Relaxed structures: F-43m CdS(100) on Fm-3m PbS(100)

2 cells of CdS(100) on 2 of PbS(100), with [001] along [001]; the film is strained by +1.4% and +1.4% in the plane and −2.3% along its normal. The learned potential PET-MAD placed the film on the substrate, for up to three pairs of terminations. DFT then relaxed up to 6 Å on each side of the interface, with the rest of the substrate held and the rest of the film rigid, and the same atoms of each slab alone.

The interface (16 Cd, 16 Pb and 32 S atoms), relaxed in r2SCAN+rVV10:
64
Lattice="4.2033 4.2033 0 -4.2033 4.2033 0 0 0 57.6" pbc="T T F"
S 0.006 0.008 6.817
Pb -2.097 2.104 6.771
S 0.006 4.211 6.817
Pb -2.097 6.307 6.771
S -2.096 2.099 9.548
S -2.096 6.302 9.548
Pb -4.201 4.201 9.592
Pb 0.003 4.201 9.592
S 0 0 12.701
Pb -2.102 2.102 12.701
Pb 2.102 2.102 12.701
S 0 4.203 12.701
Pb 0 0 15.673
S -2.102 2.102 15.673
S 2.102 2.102 15.673
Pb 0 4.203 15.673
S 0 0 18.645
Pb -2.102 2.102 18.645
Pb 2.102 2.102 18.645
S 0 4.203 18.645
Pb 0 0 21.618
S -2.102 2.102 21.618
S 2.102 2.102 21.618
Pb 0 4.203 21.618
S -4.178 4.221 24.616
S -0.025 4.222 24.616
Pb 2.101 6.269 24.555
Pb 2.101 2.155 24.681
S 2.102 2.142 27.518
Pb -4.043 4.24 27.545
Pb -0.162 4.24 27.545
S 2.101 6.23 27.632
Cd 2.101 5.05 29.974
S 0.204 0.432 30.583
S -0.206 4.636 30.583
Cd 0.045 2.56 32.023
Cd -0.047 6.763 32.024
S -2.103 2.509 33.429
S 2.101 2.528 33.481
Cd -2.103 4.622 34.882
Cd 2.1 4.622 34.882
S -0.001 0.418 36.314
S -0.001 4.622 36.314
Cd -0.001 2.52 37.747
Cd -0.001 6.723 37.747
S -2.103 2.52 39.179
S 2.1 2.52 39.179
Cd -2.103 4.622 40.612
Cd 2.1 4.622 40.612
S -0.001 0.418 42.044
S -0.001 4.622 42.044
Cd -0.001 2.52 43.477
Cd -0.001 6.723 43.477
S -2.103 2.52 44.909
S 2.1 2.52 44.909
Cd -2.103 4.622 46.341
Cd 2.1 4.622 46.341
S 0.011 0.424 47.758
S -0.014 4.63 47.759
Cd -0.007 2.526 49.211
Cd 0.002 6.729 49.216
S -2.103 2.308 50.676
S 2.097 2.762 50.665
Cd -2.106 4.638 50.846

The strained slab of F-43m CdS(100) alone (16 Cd and 16 S atoms), relaxed in r2SCAN+rVV10:
32
Lattice="4.2033 4.2033 0 -4.2033 4.2033 0 0 0 33.6" pbc="T T F"
Cd 2.1 4.612 6.563
S 0.226 0.415 6.742
S -0.228 4.619 6.745
Cd -0.003 2.515 8.2
Cd -0.002 6.72 8.203
S -2.104 2.507 9.656
S 2.098 2.531 9.656
Cd -2.105 4.62 11.073
Cd 2.099 4.62 11.073
S -0.003 0.417 12.505
S -0.003 4.62 12.505
Cd -0.003 2.519 13.938
Cd -0.003 6.722 13.938
S -2.105 2.519 15.37
S 2.099 2.519 15.37
Cd -2.105 4.62 16.803
Cd 2.099 4.62 16.803
S -0.003 0.417 18.235
S -0.003 4.62 18.235
Cd -0.003 2.519 19.668
Cd -0.003 6.722 19.668
S -2.105 2.519 21.1
S 2.099 2.519 21.1
Cd -2.105 4.62 22.532
Cd 2.099 4.62 22.532
S 0.009 0.423 23.95
S -0.016 4.629 23.95
Cd -0.008 2.525 25.402
Cd 0 6.729 25.407
S -2.105 2.307 26.867
S 2.095 2.761 26.856
Cd -2.107 4.637 27.037

The interface (16 Cd, 16 Pb and 32 S atoms), relaxed in r2SCAN+rVV10:
64
Lattice="4.2033 4.2033 0 -4.2033 4.2033 0 0 0 60.48" pbc="T T F"
S 0.006 0.008 6.9
Pb -2.097 2.104 6.854
S 0.006 4.211 6.9
Pb -2.097 6.307 6.854
S -2.096 2.099 9.631
S -2.096 6.302 9.631
Pb -4.201 4.201 9.675
Pb 0.003 4.201 9.675
S 0 0 12.784
Pb -2.102 2.102 12.784
Pb 2.102 2.102 12.784
S 0 4.203 12.784
Pb 0 0 15.756
S -2.102 2.102 15.756
S 2.102 2.102 15.756
Pb 0 4.203 15.756
S 0 0 18.729
Pb -2.102 2.102 18.729
Pb 2.102 2.102 18.729
S 0 4.203 18.729
Pb 0 0 21.701
S -2.102 2.102 21.701
S 2.102 2.102 21.701
Pb 0 4.203 21.701
S -0.005 4.199 24.744
S 4.152 4.2 24.821
Pb -2.124 6.281 24.771
Pb 2.079 6.319 24.773
S 2.06 2.087 27.559
Pb 0.033 4.194 27.627
Pb 4.103 4.188 27.623
S 2.054 6.315 27.564
S 1.668 4.19 30.323
Cd 1.206 2.522 31.982
Cd 1.206 5.855 31.985
S -0.848 2.1 33.345
S -0.85 6.275 33.345
Cd -0.827 4.188 34.817
Cd 3.409 4.187 34.792
S -2.915 4.187 36.22
S 1.288 4.187 36.22
Cd 1.288 2.086 37.652
Cd 1.288 6.289 37.652
S -0.814 2.086 39.084
S -0.814 6.289 39.084
Cd -0.814 4.187 40.517
Cd 3.39 4.187 40.517
S -2.915 4.187 41.949
S 1.288 4.187 41.949
Cd 1.288 2.086 43.382
Cd 1.288 6.289 43.382
S -0.814 2.086 44.814
S -0.814 6.289 44.814
Cd -0.814 4.187 46.247
Cd 3.39 4.187 46.247
S -2.915 4.187 47.679
S 1.288 4.187 47.679
Cd 1.288 2.106 49.098
Cd 1.293 6.266 49.102
S -0.809 2.094 50.542
S -0.812 6.298 50.537
Cd -1.297 4.202 51.901
Cd 3.873 4.195 51.9
S -2.913 4.169 53.645

The strained slab of F-43m CdS(100) alone (16 Cd and 16 S atoms), relaxed in r2SCAN+rVV10:
32
Lattice="4.2033 4.2033 0 -4.2033 4.2033 0 0 0 38.4" pbc="T T F"
S 1.362 4.178 7.505
Cd 1.222 2.561 9.246
Cd 1.226 5.802 9.24
S -0.864 2.086 10.611
S -0.862 6.279 10.607
Cd 3.377 4.182 12.043
Cd -0.87 4.184 12.055
S -2.951 4.184 13.469
S 1.252 4.184 13.469
Cd 1.252 2.082 14.901
Cd 1.252 6.286 14.901
S -0.849 2.082 16.334
S -0.849 6.286 16.334
Cd -0.849 4.184 17.766
Cd 3.354 4.184 17.766
S -2.951 4.184 19.199
S 1.252 4.184 19.199
Cd 1.252 2.082 20.631
Cd 1.252 6.286 20.631
S -0.849 2.082 22.064
S -0.849 6.286 22.064
Cd -0.849 4.184 23.496
Cd 3.354 4.184 23.496
S -2.951 4.184 24.928
S 1.252 4.184 24.928
Cd 1.253 2.102 26.347
Cd 1.258 6.263 26.352
S -0.845 2.091 27.791
S -0.848 6.294 27.786
Cd 3.838 4.192 29.149
Cd -1.333 4.199 29.15
S -2.949 4.166 30.895
